Relaxed structures: Fm-3m Rb2S(111) on R-3m Bi2Se3(0001)

4 cells of Rb2S(111) on 7 of Bi2Se3(0001), with [01-1] along [41-50]; the film is strained by +0.5% and +0.5% in the plane and −0.5% along its normal. The learned potential PET-MAD placed the film on the substrate, for up to three pairs of terminations. DFT then relaxed up to 6 Å on each side of the interface, with the rest of the substrate held and the rest of the film rigid, and the same atoms of each slab alone.

The interface (42 Bi, 40 Rb, 20 S and 63 Se atoms), relaxed in r2SCAN+rVV10:
165
Lattice="-2.0738 10.7757 0 -8.2951 -7.1838 0 0 0 64" pbc="T T F"
Se -8.287 -7.177 7.162
Se -6.213 -3.585 7.162
Se -8.287 0.007 7.162
Se -4.139 0.007 7.162
Se -6.213 3.599 7.162
Se -2.066 3.599 7.162
Se -4.139 7.191 7.162
Bi -8.289 -2.388 8.701
Bi -4.141 -2.388 8.701
Bi -6.215 1.204 8.701
Bi -2.067 1.204 8.701
Bi -8.289 4.795 8.701
Bi -4.141 4.795 8.701
Bi -2.067 8.387 8.701
Se -8.29 -4.786 10.638
Se -6.216 -1.194 10.638
Se -2.069 -1.194 10.638
Se -8.29 2.398 10.638
Se -4.143 2.398 10.638
Se -6.216 5.99 10.638
Se -2.069 5.99 10.638
Bi -6.221 -3.592 12.557
Bi -8.295 0 12.557
Bi -4.148 0 12.557
Bi 0 0 12.557
Bi -6.221 3.592 12.557
Bi -2.074 3.592 12.557
Bi -4.148 7.184 12.557
Se -8.295 -2.395 14.116
Se -4.148 -2.395 14.116
Se -6.221 1.197 14.116
Se -2.074 1.197 14.116
Se -8.295 4.789 14.116
Se -4.148 4.789 14.116
Se -2.074 8.381 14.116
Se -8.295 -4.789 16.862
Se -6.221 -1.197 16.862
Se -2.074 -1.197 16.862
Se -8.295 2.395 16.862
Se -4.148 2.395 16.862
Se -6.221 5.986 16.862
Se -2.074 5.986 16.862
Bi -6.221 -3.592 18.421
Bi -8.295 0 18.421
Bi -4.148 0 18.421
Bi 0 0 18.421
Bi -6.221 3.592 18.421
Bi -2.074 3.592 18.421
Bi -4.148 7.184 18.421
Se -8.295 -2.395 20.356
Se -4.148 -2.395 20.356
Se -6.221 1.197 20.356
Se -2.074 1.197 20.356
Se -8.295 4.789 20.356
Se -4.148 4.789 20.356
Se -2.074 8.381 20.356
Bi -8.295 -4.789 22.292
Bi -6.221 -1.197 22.292
Bi -2.074 -1.197 22.292
Bi -8.295 2.395 22.292
Bi -4.148 2.395 22.292
Bi -6.221 5.986 22.292
Bi -2.074 5.986 22.292
Se -6.221 -3.592 23.851
Se -8.295 0 23.851
Se -4.148 0 23.851
Se 0 0 23.851
Se -6.221 3.592 23.851
Se -2.074 3.592 23.851
Se -4.148 7.184 23.851
Se -8.295 -2.395 26.597
Se -4.148 -2.395 26.597
Se -6.221 1.197 26.597
Se -2.074 1.197 26.597
Se -8.295 4.789 26.597
Se -4.148 4.789 26.597
Se -2.074 8.381 26.597
Bi -8.295 -4.789 28.156
Bi -6.221 -1.197 28.156
Bi -2.074 -1.197 28.156
Bi -8.295 2.395 28.156
Bi -4.148 2.395 28.156
Bi -6.221 5.986 28.156
Bi -2.074 5.986 28.156
Se -6.224 -3.592 30.1
Se -8.295 0.012 30.103
Se -4.164 -0.005 30.103
Se -0.001 -0.002 30.1
Se -6.214 3.582 30.103
Se -2.077 3.592 30.099
Se -4.15 7.183 30.111
Bi -8.303 -2.381 31.982
Bi -4.138 -2.39 32.012
Bi -2.085 1.178 31.978
Bi -8.277 4.784 31.983
Bi -4.162 4.789 32.011
Bi -2.072 8.364 32.012
Bi -6.223 1.192 32.058
Se -8.302 -4.789 33.48
Se -6.24 -1.204 33.587
Se -2.071 -1.196 33.578
Se -8.301 2.409 33.587
Se -4.141 2.387 33.582
Se -6.232 5.995 33.581
Se -2.085 5.979 33.579
Rb -4.132 -1.223 36.566
Rb -9.31 0.566 36.563
Rb -5.175 4.169 36.564
Rb -8.279 -4.823 36.834
S -5.159 -4.213 37.902
S -1.022 -0.643 37.903
S -6.205 1.17 37.87
S -2.068 4.765 37.901
Rb -7.235 -1.796 38.918
Rb -3.123 1.758 38.922
Rb -8.258 3.542 38.921
Rb -4.13 7.152 38.923
Rb -5.149 -4.222 41.182
Rb -1.004 -0.635 41.184
Rb -6.188 1.164 41.18
Rb -2.043 4.759 41.183
S -7.226 -1.829 42.294
S -3.078 1.763 42.294
S -8.262 3.559 42.294
S -4.115 7.151 42.294
Rb -8.262 -4.822 43.402
Rb -4.115 -1.23 43.402
Rb -9.299 0.566 43.402
Rb -5.152 4.158 43.402
Rb -7.226 -1.828 45.622
Rb -3.078 1.764 45.622
Rb -8.262 3.56 45.622
Rb -4.115 7.152 45.622
S -8.262 -4.822 46.728
S -4.115 -1.23 46.728
S -9.299 0.566 46.728
S -5.152 4.158 46.728
Rb -5.152 -4.223 47.836
Rb -1.004 -0.631 47.836
Rb -6.188 1.165 47.836
Rb -2.041 4.757 47.836
Rb -8.262 -4.821 50.056
Rb -4.115 -1.229 50.056
Rb -9.299 0.566 50.056
Rb -5.152 4.158 50.056
S -5.152 -4.223 51.163
S -1.004 -0.632 51.163
S -6.189 1.164 51.163
S -2.041 4.756 51.163
Rb -7.225 -1.829 52.27
Rb -3.078 1.763 52.27
Rb -8.262 3.559 52.27
Rb -4.115 7.151 52.27
Rb -5.155 -4.218 54.495
Rb -1.008 -0.626 54.495
Rb -6.192 1.17 54.495
Rb -2.045 4.761 54.495
S -7.235 -1.825 55.638
S -3.087 1.767 55.638
S -8.272 3.563 55.638
S -4.124 7.155 55.638
Rb -8.265 -4.824 56.78
Rb -4.118 -1.232 56.78
Rb -9.302 0.564 56.78
Rb -5.155 4.156 56.78

The strained slab of Fm-3m Rb2S(111) alone (40 Rb and 20 S atoms), relaxed in r2SCAN+rVV10:
60
Lattice="-2.0738 10.7757 0 -8.2951 -7.1838 0 0 0 33.6" pbc="T T F"
Rb -8.263 -4.821 6.81
Rb -4.115 -1.229 6.806
Rb -9.3 0.567 6.806
Rb -5.152 4.159 6.805
S -5.152 -4.222 7.908
S -1.004 -0.631 7.907
S -6.188 1.166 7.905
S -2.041 4.758 7.907
Rb -7.225 -1.827 9.041
Rb -3.077 1.764 9.041
Rb -8.261 3.56 9.041
Rb -4.115 7.152 9.043
Rb -5.142 -4.224 11.256
Rb -0.994 -0.632 11.256
Rb -6.178 1.164 11.254
Rb -2.031 4.756 11.256
S -7.215 -1.83 12.365
S -3.067 1.762 12.365
S -8.252 3.558 12.365
S -4.104 7.15 12.365
Rb -8.252 -4.823 13.472
Rb -4.104 -1.231 13.472
Rb -9.289 0.565 13.472
Rb -5.141 4.157 13.472
Rb -7.215 -1.829 15.692
Rb -3.067 1.763 15.692
Rb -8.252 3.559 15.692
Rb -4.104 7.151 15.692
S -8.252 -4.823 16.799
S -4.104 -1.231 16.799
S -9.289 0.565 16.799
S -5.141 4.157 16.799
Rb -5.141 -4.224 17.907
Rb -0.993 -0.632 17.907
Rb -6.178 1.164 17.907
Rb -2.03 4.756 17.907
Rb -8.252 -4.822 20.127
Rb -4.104 -1.23 20.127
Rb -9.289 0.566 20.127
Rb -5.141 4.157 20.127
S -5.141 -4.224 21.233
S -0.994 -0.633 21.233
S -6.178 1.163 21.233
S -2.03 4.755 21.233
Rb -7.215 -1.83 22.341
Rb -3.067 1.762 22.341
Rb -8.252 3.558 22.341
Rb -4.104 7.15 22.341
Rb -5.145 -4.219 24.566
Rb -0.997 -0.628 24.566
Rb -6.182 1.169 24.566
Rb -2.034 4.76 24.566
S -7.224 -1.826 25.709
S -3.077 1.766 25.709
S -8.261 3.562 25.709
S -4.114 7.154 25.709
Rb -8.255 -4.825 26.851
Rb -4.107 -1.233 26.851
Rb -9.292 0.563 26.851
Rb -5.144 4.155 26.851
